Relaxed surfaces of BiSbCu2S4 (P3m1)

Miller indices refer to the conventional cell with roughly a = 3.9 Å, c = 12.1 Å. A slab's termination, or an adsorbate's site, needn't be the most stable one. Unless it was free, the lattice is the bulk crystal's, which may come from another functional.

A (01-13) slab (4 Bi, 8 Cu, 16 S and 4 Sb atoms), relaxed in r2SCAN+D4 with the first 14 atoms held:
32
Lattice="3.9032 0 0 -1.9516 16.184 0 0 0 24.1775" pbc="T T F"
Bi 1.952 2.063 10.177
S 0 0.159 10.262
Cu 1.952 5.492 10.311
S 0 13.325 11.243
S 0 9.376 11.526
Sb 1.952 11.206 11.501
Cu 1.952 14.581 11.679
S 1.952 6.368 12.499
Bi 0 4.181 12.812
S 1.952 2.277 12.896
Cu 0 7.61 12.946
S 1.952 15.443 13.877
Sb 0 13.324 14.135
S 1.952 11.494 14.16
S 1.952 2.203 7.369
S 0 14.16 7.573
Bi 1.952 15.898 7.597
Cu 0 3.051 8.01
S 1.952 11.229 8.889
S 1.952 7.322 9.045
Sb 0 8.977 8.976
Cu 0 12.467 9.034
S 0 4.31 9.962
Cu 1.952 0.641 14.446
Cu 1.952 9.409 14.766
S 0 8.448 15.158
Bi 1.952 6.357 15.303
S 0 4.455 15.532
Cu 0 2.304 16.047
S 1.952 1.368 16.591
Sb 1.952 15.418 16.599
S 0 13.64 16.705
